Relaxed structures from a DFT study of interstitial C near the interface of SiO2 on 4H-SiC(1-100)

They can include metastable forms and reference structures, such as a clean host or a free molecule. Learned potentials proposed many of the starting structures, and made any amorphous part.

A periodic cell (C81H4O69Si112, charge -2), relaxed in r2SCAN:
266
Lattice="12.3112 0 0 0 10.0772 0 -0.1149 0.7693 25.09" pbc="T T T"
C 4.655 7.164 0.088
Si 7.665 5.137 0.216
Si 4.571 5.263 0.152
C 7.791 7.045 0.218
C 1.526 7.165 0.214
H 3.082 10.012 0.154
Si 10.78 5.129 0.346
Si 1.516 5.279 0.303
C 10.769 7.022 0.358
Si 6.182 7.746 1.024
Si 6.124 2.671 1.126
Si 3.058 2.768 1.114
C 6.103 4.553 1.067
Si 3.11 7.744 1.071
C 6.195 9.633 1.146
Si 0.016 2.636 1.153
Si 9.218 2.682 1.227
C 0.023 4.523 1.175
C 9.196 4.525 1.156
C 3.069 4.66 1.178
Si 0.005 7.743 1.157
Si 9.242 7.74 1.194
C 3.077 9.614 1.178
C 9.225 9.637 1.174
C 12.267 9.622 1.183
Si 1.533 0.176 2.023
Si 4.624 0.184 2.003
C 1.558 2.072 2.029
C 4.579 2.084 2.002
Si 7.69 0.17 2.072
Si 10.755 0.169 2.084
C 7.662 2.068 2.065
C 10.777 2.064 2.074
C 6.167 7.102 2.846
Si -0.002 5.189 2.941
Si 3.072 5.241 2.934
Si 6.13 5.203 2.871
Si 9.21 5.199 2.922
C -0.002 7.09 2.93
C 3.082 7.129 2.892
C 9.232 7.096 2.953
Si 1.537 2.696 3.81
Si 4.593 2.698 3.79
Si 7.673 2.694 3.822
Si 10.768 2.692 3.831
C 1.536 4.587 3.839
C 4.604 4.588 3.808
C 7.667 4.582 3.805
C 10.756 4.58 3.823
Si 1.54 7.735 3.802
Si 4.623 7.739 3.767
Si 7.681 7.723 3.801
Si 10.772 7.721 3.828
C 1.524 9.623 3.811
C 4.616 9.629 3.796
C 7.69 9.612 3.839
C 10.761 9.61 3.848
Si -0.007 0.174 4.713
Si 3.069 0.174 4.689
Si 6.143 0.176 4.697
Si 9.224 0.171 4.724
C -0.006 2.072 4.711
C 3.065 2.07 4.699
C 6.132 2.07 4.689
C 9.222 2.069 4.715
Si 1.521 5.218 5.611
Si 4.6 5.219 5.58
Si 7.672 5.216 5.583
Si 10.754 5.217 5.597
C 1.526 7.113 5.597
C 4.608 7.116 5.566
C 7.679 7.11 5.587
C 10.762 7.108 5.607
Si -0.02 2.701 6.483
Si 3.054 2.699 6.47
Si 6.136 2.697 6.456
Si 9.222 2.699 6.489
C -0.028 4.59 6.501
C 3.063 4.59 6.498
C 6.131 4.585 6.466
C 9.218 4.589 6.484
Si -0.017 7.736 6.497
Si 3.069 7.735 6.476
Si 6.143 7.738 6.467
Si 9.219 7.736 6.486
C -0.016 9.624 6.493
C 3.058 9.624 6.474
C 6.142 9.626 6.475
C 9.226 9.625 6.499
C 4.598 2.073 7.328
Si 4.598 10.254 7.35
C 1.508 2.075 7.363
C 7.675 2.075 7.353
C 10.762 2.083 7.397
Si 1.518 10.257 7.374
Si 7.681 10.258 7.366
Si 10.763 10.26 7.392
Si 6.125 5.221 8.235
C 6.146 7.114 8.241
Si 3.056 5.219 8.286
Si 9.214 5.225 8.265
Si 12.267 5.223 8.286
C -0.034 7.116 8.287
C 3.063 7.114 8.268
C 9.215 7.118 8.266
Si 1.491 2.696 9.136
Si 4.596 2.704 9.083
Si 7.668 2.707 9.122
C 7.659 4.594 9.098
Si 4.622 7.73 9.142
C 4.597 9.615 9.117
C 7.684 9.633 9.139
Si 10.757 2.712 9.19
C 1.489 4.587 9.161
C 4.609 4.593 9.171
C 10.732 4.604 9.217
Si 1.515 7.74 9.157
Si 7.677 7.746 9.151
Si 10.733 7.746 9.188
C 1.505 9.628 9.157
C 10.762 9.636 9.173
C 3.056 2.047 9.921
C 6.112 2.072 9.957
C 9.2 2.08 10.021
Si 3.062 10.226 10.015
Si 6.129 10.266 9.989
Si 9.221 10.272 10.045
C -0.013 2.099 10.118
Si -0.021 10.27 10.092
Si 7.641 5.236 10.849
Si 1.472 5.235 10.938
C 1.512 7.126 10.936
C 4.658 7.116 10.929
C 7.675 7.135 10.933
Si 4.642 5.221 10.99
Si 10.715 5.258 11.033
C 10.706 7.152 11
Si 3.035 2.7 11.623
Si 6.063 2.684 11.714
C 6.132 9.682 11.749
Si 9.208 2.688 11.798
C 3.024 4.589 11.752
C 9.114 4.565 11.779
Si 3.105 7.698 11.78
Si -0.036 7.765 11.821
Si 6.17 7.809 11.834
C 3.071 9.569 11.799
C 9.218 9.696 11.827
Si -0.021 2.755 11.946
C 6.201 4.554 11.856
Si 9.162 7.821 11.888
C -0.024 9.627 11.886
C 12.25 4.653 11.962
C 4.514 2.094 12.599
C 7.601 2.125 12.618
C 1.609 2.046 12.657
C 10.727 2.082 12.729
Si 1.562 10.217 12.704
Si 4.592 10.28 12.656
Si 7.645 10.339 12.655
Si 10.75 10.28 12.809
O 8.689 4.949 13.149
O 3.266 6.923 13.229
O 12.234 7.114 13.323
Si 7.143 4.455 13.54
Si 2.969 5.335 13.466
O 6.367 7.522 13.455
O 8.942 7.579 13.511
Si 0.046 5.522 13.678
H 10.652 2.476 13.753
O 7.306 2.835 13.875
O 2.121 2.516 13.955
Si 3.765 2.776 14.146
H 4.632 9.819 14.058
O 1.543 5.245 14.211
O 1.705 9.708 14.227
O 7.598 9.757 14.165
O 3.987 4.404 14.324
Si 7.63 8.127 14.364
O 10.79 9.782 14.359
O 6.583 5.127 14.848
O 11.352 5.174 14.889
O 4.205 2.092 15.509
O 2.798 7.759 15.726
Si 1.742 9.002 15.691
O 7.582 7.904 15.935
Si 11.12 9.41 15.928
O 0.206 8.557 15.993
Si 6.16 5.171 16.428
Si 11.271 4.805 16.49
O 5.095 6.411 16.465
O 10.926 3.216 16.55
O 9.903 8.671 16.64
O 11.433 0.7 16.715
Si 4.001 7.527 16.834
O 2.268 10.111 16.757
Si 4.193 2.858 16.948
O 5.474 3.806 16.986
O 2.947 3.884 17.095
O 4.611 9.04 17.085
O 0.449 4.993 17.165
O 7.554 5.114 17.164
O 10.149 5.624 17.28
Si 8.409 8.422 17.344
Si 11.652 2.084 17.454
O 0.912 2.455 17.59
Si 3.577 10.146 17.74
Si 1.512 3.944 17.818
O 7.775 9.872 17.886
O 4.138 1.582 17.95
Si 8.741 5.583 18.184
O 3.191 7.105 18.171
C 8.282 7.244 18.708
O 11.119 2.121 18.963
O 6.851 7.3 19.094
O 8.9 4.257 19.174
O 3.164 9.571 19.193
O 1.769 4.273 19.379
Si 3.294 7.975 19.548
Si 7.992 10.255 19.478
O 9.602 9.931 19.629
O 7.848 1.817 19.822
O 4.693 7.662 20.197
Si 8.58 3.2 20.358
O 1.986 7.578 20.391
O 11.621 8.101 20.354
O 7.019 9.41 20.474
Si 11.305 2.088 20.568
Si 6.281 7.878 20.627
Si 10.622 9.351 20.719
Si 1.188 4.295 20.886
O 9.93 2.7 21.135
O 0.219 3.018 21.082
O 0.367 5.687 21.091
Si 0.554 7.307 21.053
O 11.576 10.642 21.067
O 6.907 6.567 21.444
O 7.853 4.095 21.534
O 2.449 4.118 21.936
O 9.638 8.957 21.936
Si 7.842 5.57 22.223
O 5.567 8.365 22.313
O 9.281 6.373 22.431
O 0.624 7.877 22.561
Si 9.36 7.871 23.059
O 2.981 8.922 23.078
Si 4.589 8.864 23.417
Si 2.769 4.478 23.476
Si 1.458 8.766 23.598
O 0.818 10.286 23.683
O 4.992 10.458 23.716
O 7.397 5.347 23.796
O 4.127 5.367 23.753
O 7.679 0.892 23.859
O 10.53 0.858 23.886
O 1.487 5.394 23.904
O 8.005 8.229 23.93
H 10.727 5.453 24.038
O 10.649 8.129 24.039
Si 12.022 1.016 24.547
Si 6.187 1.083 24.522
Si 9.102 1.191 24.587
O 2.874 3.233 24.565
O 5.973 2.696 24.746
O -0.059 2.638 24.767
O 9.123 2.812 24.82

A periodic cell (C81H4O69Si112), relaxed in r2SCAN:
266
Lattice="12.3112 0 0 0 10.0772 0 -0.1149 0.7693 25.09" pbc="T T T"
Si 7.622 5.176 0.207
Si 4.532 5.283 0.181
C 7.76 7.078 0.218
C 1.492 7.189 0.242
C 4.607 7.196 0.163
H 3.038 10.035 0.176
Si 1.482 5.299 0.32
Si 10.753 5.15 0.354
C 10.743 7.042 0.376
Si 6.099 2.696 1.141
Si 3.031 2.788 1.129
C 9.157 4.548 1.134
C 6.075 4.581 1.065
Si 3.058 7.769 1.135
Si 6.163 7.779 1.062
Si 9.188 2.704 1.229
Si 12.299 2.657 1.162
C 12.304 4.543 1.18
C 3.037 4.682 1.189
Si 9.217 7.766 1.205
Si 12.283 7.767 1.187
C 3.046 9.637 1.201
C 12.237 9.645 1.196
C 6.17 9.662 1.163
C 9.196 9.661 1.182
Si 1.502 0.201 2.045
Si 4.596 0.21 2.025
C 1.531 2.093 2.034
C 4.555 2.107 2.008
Si 7.668 0.196 2.092
Si 10.727 0.193 2.099
C 7.637 2.092 2.07
C 10.747 2.088 2.075
Si 6.113 5.223 2.883
Si 9.186 5.219 2.921
C 3.057 7.145 2.923
C 6.152 7.123 2.86
C 12.289 7.109 2.946
Si 12.287 5.208 2.953
Si 3.049 5.257 2.952
C 9.212 7.115 2.954
Si 1.517 2.713 3.819
Si 4.575 2.716 3.801
Si 7.656 2.713 3.831
Si 10.745 2.71 3.837
C 1.515 4.603 3.844
C 4.589 4.607 3.81
C 7.649 4.601 3.805
C 10.732 4.598 3.82
Si 7.668 7.743 3.816
Si 10.752 7.739 3.842
Si 1.516 7.754 3.828
Si 4.606 7.759 3.788
C 1.503 9.641 3.824
C 4.599 9.647 3.807
C 7.672 9.631 3.848
C 10.74 9.628 3.856
Si 3.051 0.191 4.701
Si 6.128 0.194 4.71
Si 9.207 0.188 4.737
Si 12.284 0.191 4.726
C 3.048 2.087 4.701
C 6.117 2.087 4.693
C 9.203 2.086 4.719
C 12.285 2.088 4.712
Si 1.51 5.232 5.618
Si 4.594 5.234 5.585
Si 7.664 5.233 5.588
Si 10.741 5.231 5.601
C 1.514 7.127 5.611
C 4.602 7.13 5.575
C 7.672 7.125 5.592
C 10.75 7.122 5.614
Si 3.047 2.711 6.472
Si 6.128 2.711 6.461
Si 9.211 2.712 6.494
Si 12.279 2.712 6.486
C 3.059 4.602 6.493
C 6.126 4.599 6.466
C 9.207 4.601 6.485
C 12.273 4.602 6.499
Si -0.028 7.748 6.509
Si 3.061 7.748 6.485
Si 9.211 7.75 6.496
Si 6.138 7.752 6.475
C -0.028 9.636 6.501
C 3.049 9.637 6.481
C 6.134 9.639 6.482
C 9.215 9.638 6.506
C 4.593 2.084 7.329
C 1.501 2.084 7.357
C 7.666 2.087 7.357
C 10.752 2.093 7.397
Si 1.509 10.267 7.379
Si 4.591 10.267 7.356
Si 7.674 10.271 7.375
Si 10.753 10.271 7.4
Si 6.131 5.232 8.235
C 6.15 7.124 8.244
Si 3.064 5.228 8.278
Si 9.213 5.235 8.267
Si 12.269 5.231 8.283
C -0.035 7.124 8.297
C 3.065 7.123 8.271
C 9.214 7.128 8.274
Si 1.493 2.7 9.125
Si 4.6 2.711 9.082
Si 7.668 2.716 9.127
C 1.503 4.591 9.141
C 7.661 4.604 9.105
Si 4.627 7.74 9.14
C 4.599 9.624 9.123
C 7.683 9.642 9.148
Si 10.755 2.718 9.186
C 4.619 4.6 9.165
C 10.734 4.61 9.209
Si 1.518 7.747 9.162
Si 7.678 7.756 9.158
Si 10.731 7.754 9.195
C 1.504 9.633 9.161
C 10.757 9.642 9.18
C 3.058 2.051 9.911
C 6.115 2.082 9.967
C 9.2 2.087 10.023
Si 3.063 10.231 10.013
Si 6.131 10.273 9.997
C -0.01 2.095 10.101
Si -0.023 10.269 10.09
Si 9.219 10.281 10.053
Si 1.508 5.237 10.903
Si 7.657 5.245 10.856
C 1.525 7.129 10.944
C 4.67 7.121 10.92
C 7.681 7.143 10.944
Si 4.665 5.228 10.977
Si 10.731 5.264 11.016
C 10.707 7.156 11.008
Si 3.045 2.701 11.608
Si 6.074 2.692 11.723
C 3.058 4.59 11.737
Si 9.216 2.697 11.794
C 9.136 4.572 11.778
Si 3.123 7.702 11.778
Si -0.033 7.756 11.828
Si 6.17 7.81 11.833
C 3.074 9.571 11.801
C 6.14 9.683 11.76
C 9.221 9.707 11.844
Si -0.006 2.753 11.91
C -0.012 4.643 11.883
C 6.218 4.566 11.879
Si 9.163 7.83 11.899
C -0.024 9.623 11.895
C 1.614 2.05 12.64
C 4.52 2.088 12.587
C 7.611 2.133 12.634
C 10.743 2.1 12.707
Si 1.563 10.219 12.696
Si 4.595 10.277 12.654
Si 7.646 10.345 12.672
Si 10.757 10.307 12.801
O 8.723 4.961 13.151
O 3.341 6.933 13.231
O 12.227 7.062 13.322
Si 3.051 5.339 13.441
O 6.343 7.506 13.467
O 8.916 7.605 13.527
Si 7.185 4.468 13.553
Si 0.146 5.459 13.559
H 10.685 2.5 13.728
O 2.116 2.538 13.938
O 7.328 2.849 13.893
Si 3.764 2.76 14.116
H 4.627 9.819 14.057
O 1.624 5.269 14.169
O 1.682 9.699 14.228
O 7.575 9.756 14.188
O 4.046 4.38 14.319
Si 7.594 8.127 14.361
O 10.798 9.885 14.389
O 11.521 4.816 14.689
O 6.759 5.126 14.944
O 4.151 2.009 15.466
O 2.661 7.674 15.749
Si 1.672 8.961 15.665
O 9.567 6.264 15.832
O 0.141 8.481 15.943
Si 11.12 9.419 15.912
O 7.47 7.931 15.965
Si 11.459 4.55 16.277
O 4.902 6.302 16.332
Si 6.026 5.139 16.387
O 11.061 2.998 16.484
O 9.825 8.785 16.604
C 9.913 5.519 16.743
Si 3.886 7.449 16.796
O 2.223 10.046 16.754
O 11.549 0.542 16.895
Si 4.219 2.747 16.901
O 5.516 3.68 16.87
O 4.558 8.936 17.037
O 3.003 3.783 17.149
O 0.524 4.849 17.107
Si 8.39 8.409 17.247
Si 11.727 1.97 17.54
O 7.116 5.422 17.513
Si 3.558 10.074 17.691
O 0.965 2.361 17.795
O 4.2 1.474 17.904
Si 1.577 3.861 17.877
O 7.687 9.694 18.003
Si 8.588 5.58 18.112
O 3.227 7.032 18.224
O 8.608 7.217 18.377
O 11.023 2.152 18.972
O 8.793 4.378 19.207
O 3.172 9.535 19.17
O 1.802 4.325 19.402
Si 7.975 10.213 19.539
Si 3.321 7.962 19.553
O 9.556 9.807 19.632
O 7.846 1.79 19.847
O 4.804 7.735 20.146
Si 8.513 3.243 20.378
O 11.675 8.161 20.352
O 2.07 7.577 20.477
O 6.986 9.308 20.509
Si 11.259 2.165 20.575
Si 10.645 9.376 20.747
Si 1.19 4.338 20.898
O 9.883 2.806 21.13
O 0.185 3.08 21.056
O 0.362 5.732 21.074
Si 0.591 7.341 21.078
Si 6.089 8.044 21.075
O 11.508 10.717 21.071
O 6.927 6.658 21.241
O 7.746 4.159 21.508
O 9.649 8.968 21.944
O 2.432 4.149 21.954
Si 7.779 5.644 22.192
O 9.224 6.417 22.371
O 5.467 8.307 22.537
O 0.607 7.905 22.58
Si 9.36 7.89 23.078
O 2.93 8.966 23.119
Si 2.744 4.513 23.5
Si 1.4 8.796 23.649
Si 4.468 8.923 23.62
O 7.284 5.484 23.737
O 0.768 10.311 23.688
O 4.973 10.486 23.734
O 4.096 5.422 23.76
O 7.647 0.905 23.861
O 10.494 0.877 23.891
O 1.458 5.429 23.91
O 7.985 8.245 23.913
H 10.699 5.5 24.036
O 10.641 8.134 24.048
Si 11.983 1.045 24.568
Si 6.171 1.119 24.556
Si 9.071 1.213 24.604
O 2.858 3.264 24.572
O 5.956 2.729 24.75
O -0.092 2.664 24.769
O 9.081 2.835 24.816

A periodic cell (C81H4O69Si112), relaxed in r2SCAN:
266
Lattice="12.3112 0 0 0 10.0772 0 -0.1149 0.7693 25.09" pbc="T T T"
C 4.617 7.194 0.127
Si 7.633 5.185 0.191
Si 4.547 5.276 0.168
C 7.779 7.089 0.187
C 1.487 7.185 0.199
H 3.041 10.045 0.168
Si 10.766 5.154 0.344
Si 1.499 5.289 0.289
C 10.756 7.051 0.353
Si 6.171 7.784 1.036
Si 6.107 2.702 1.14
Si 3.04 2.786 1.143
C 6.09 4.587 1.059
C 9.166 4.556 1.124
Si 3.06 7.769 1.102
Si 9.194 2.711 1.227
Si 12.304 2.663 1.16
C 0.007 4.548 1.167
C 3.048 4.683 1.18
Si 9.226 7.775 1.184
Si 12.292 7.768 1.171
C 3.05 9.639 1.188
C 12.24 9.649 1.186
C 6.174 9.666 1.155
C 9.201 9.668 1.179
Si 1.506 0.203 2.038
Si 4.599 0.211 2.02
C 1.534 2.096 2.037
C 4.565 2.11 2.014
Si 7.671 0.201 2.089
Si 10.732 0.198 2.096
C 7.643 2.097 2.069
C 10.752 2.094 2.073
C 6.156 7.128 2.841
Si 6.119 5.228 2.876
Si 9.19 5.225 2.913
Si 12.296 5.212 2.943
Si 3.054 5.261 2.943
C 3.058 7.149 2.901
C 9.217 7.122 2.937
C 12.295 7.113 2.934
Si 1.518 2.716 3.82
Si 4.58 2.72 3.804
Si 7.659 2.717 3.831
Si 10.749 2.715 3.836
C 1.52 4.607 3.84
C 4.592 4.612 3.806
C 7.654 4.606 3.801
C 10.737 4.603 3.813
Si 7.67 7.747 3.805
Si 10.755 7.743 3.832
Si 1.521 7.757 3.817
Si 4.607 7.762 3.773
C 1.506 9.645 3.818
C 7.674 9.635 3.845
C 4.6 9.65 3.802
C 10.742 9.632 3.853
Si 3.052 0.194 4.699
Si 6.128 0.196 4.708
Si 9.209 0.192 4.735
Si 12.286 0.194 4.723
C 3.05 2.09 4.703
C 6.119 2.091 4.695
C 9.206 2.09 4.719
C 12.287 2.092 4.714
Si 1.509 5.236 5.616
Si 4.591 5.237 5.584
Si 7.663 5.236 5.586
Si 10.741 5.235 5.596
C 1.514 7.131 5.603
C 4.599 7.134 5.566
C 7.67 7.128 5.585
C 10.749 7.126 5.606
Si 3.044 2.714 6.476
Si 6.126 2.714 6.464
Si 9.211 2.715 6.495
Si 12.278 2.717 6.489
C 3.054 4.605 6.497
C 6.122 4.602 6.466
C 9.207 4.605 6.484
C 12.271 4.606 6.5
Si -0.029 7.752 6.503
Si 3.06 7.751 6.481
Si 6.134 7.754 6.471
Si 9.209 7.753 6.49
C -0.029 9.64 6.499
C 3.047 9.64 6.48
C 6.131 9.642 6.481
C 9.214 9.641 6.505
C 4.589 2.087 7.332
C 1.498 2.089 7.365
C 7.665 2.089 7.357
C 10.752 2.098 7.401
Si 1.507 10.271 7.381
Si 4.588 10.268 7.358
Si 7.671 10.272 7.374
Si 10.752 10.275 7.4
Si 6.121 5.233 8.237
C 6.141 7.126 8.244
Si 3.052 5.231 8.286
Si 9.208 5.237 8.267
Si 12.262 5.235 8.287
C 3.059 7.126 8.27
C 9.21 7.131 8.27
C 12.272 7.128 8.291
Si 1.486 2.706 9.137
Si 4.59 2.712 9.088
Si 7.662 2.716 9.127
C 7.654 4.604 9.101
Si 4.618 7.74 9.145
C 4.591 9.624 9.127
C 7.677 9.642 9.146
Si 10.751 2.722 9.193
C 1.488 4.597 9.158
C 4.606 4.602 9.172
C 10.727 4.614 9.217
Si 1.512 7.751 9.16
Si 7.673 7.757 9.155
Si 10.728 7.757 9.192
C 1.499 9.638 9.163
C 10.755 9.646 9.181
C 3.05 2.054 9.925
C 6.107 2.078 9.964
C 9.194 2.087 10.025
Si 3.056 10.234 10.022
Si 6.124 10.272 9.998
C -0.016 2.107 10.119
Si -0.025 10.28 10.096
Si 9.213 10.281 10.05
Si 7.643 5.243 10.85
Si 1.48 5.243 10.931
C 1.515 7.134 10.94
C 4.657 7.12 10.933
C 7.675 7.141 10.942
Si 4.644 5.226 10.988
Si 10.717 5.266 11.029
C 10.706 7.159 11.006
Si 3.032 2.703 11.626
Si 6.062 2.683 11.719
Si 9.206 2.695 11.796
C 3.031 4.592 11.756
C 9.118 4.571 11.778
Si 3.106 7.702 11.788
Si -0.033 7.773 11.82
Si 6.165 7.809 11.833
C 3.066 9.573 11.811
C 6.131 9.682 11.763
C 9.213 9.7 11.84
Si -0.018 2.763 11.942
C 6.204 4.556 11.863
C -0.05 4.659 11.946
Si 9.165 7.824 11.891
C -0.026 9.635 11.896
C 4.514 2.093 12.603
C 7.601 2.123 12.629
C 1.608 2.05 12.667
C 10.728 2.098 12.721
Si 1.56 10.22 12.719
Si 4.588 10.28 12.663
Si 7.641 10.338 12.671
Si 10.747 10.303 12.795
O 8.697 4.952 13.152
O 3.282 6.928 13.243
O 12.247 7.119 13.323
Si 7.155 4.449 13.527
Si 2.991 5.335 13.465
O 6.358 7.504 13.465
O 8.944 7.578 13.527
Si 0.08 5.522 13.638
H 10.653 2.486 13.747
O 7.311 2.836 13.887
O 2.121 2.524 13.966
Si 3.766 2.771 14.143
H 4.628 9.821 14.066
O 1.563 5.246 14.207
O 7.587 9.741 14.189
O 4.005 4.398 14.337
Si 7.62 8.112 14.346
O 1.706 9.705 14.252
O 10.772 9.849 14.367
O 11.387 5.14 14.841
O 6.651 5.111 14.875
O 4.198 2.061 15.503
Si 1.685 8.975 15.7
O 2.692 7.692 15.779
O 7.57 7.865 15.946
Si 11.114 9.452 15.905
O 0.144 8.539 15.961
Si 11.325 4.748 16.412
Si 6.085 5.145 16.386
O 5.018 6.369 16.401
O 10.971 3.166 16.487
O 9.845 8.782 16.616
O 11.45 0.668 16.794
Si 3.929 7.471 16.82
O 2.214 10.053 16.807
Si 4.197 2.804 16.943
O 5.497 3.751 16.977
O 2.971 3.85 17.11
O 10.112 5.549 17.112
O 4.561 8.977 17.073
O 0.453 4.937 17.18
O 7.389 5.326 17.279
Si 8.402 8.443 17.254
Si 11.678 2.082 17.457
O 0.936 2.414 17.633
Si 3.541 10.088 17.749
Si 1.537 3.907 17.837
O 4.135 1.518 17.947
Si 8.767 5.633 18.014
O 7.653 9.724 17.982
O 3.281 7.007 18.239
O 8.605 7.239 18.356
O 11.077 2.227 18.943
O 8.872 4.491 19.176
O 3.196 9.479 19.226
O 1.827 4.2 19.401
C 0.06 7.768 19.503
Si 7.83 10.41 19.482
Si 3.515 7.907 19.565
O 11.344 8.558 19.624
O 7.678 1.991 19.719
O 9.402 10.174 19.693
O 5.078 7.758 19.926
Si 8.478 3.357 20.294
Si 11.233 2.231 20.548
O 6.951 9.505 20.535
Si 10.508 9.569 20.656
O 2.574 7.369 20.75
Si 1.293 4.22 20.923
Si 6.172 8.142 21.037
O 11.472 0.707 21.081
O 9.818 2.831 21.053
O 0.169 3.076 21.105
Si 0.983 7.217 21.055
O 0.604 5.652 21.205
O 7.086 6.824 21.273
O 7.719 4.254 21.44
O 9.708 8.851 21.828
O 2.526 3.98 21.98
Si 7.822 5.697 22.188
O 9.308 6.366 22.419
O 0.64 8.002 22.433
O 5.387 8.326 22.431
Si 9.424 7.868 23.053
O 2.923 9.036 23.135
Si 2.792 4.452 23.504
Si 1.385 8.823 23.607
Si 4.466 8.938 23.586
O 7.286 5.506 23.717
O 0.749 10.332 23.67
O 5.002 10.486 23.713
O 4.134 5.376 23.761
O 7.655 0.909 23.856
O 10.485 0.881 23.879
O 1.512 5.396 23.887
O 8.037 8.246 23.875
H 10.728 5.49 24.032
O 10.696 8.153 24.022
Si 6.179 1.126 24.552
Si 11.974 1.056 24.56
Si 9.071 1.222 24.604
O 2.882 3.227 24.599
O 5.964 2.735 24.748
O -0.098 2.673 24.767
O 9.083 2.844 24.814
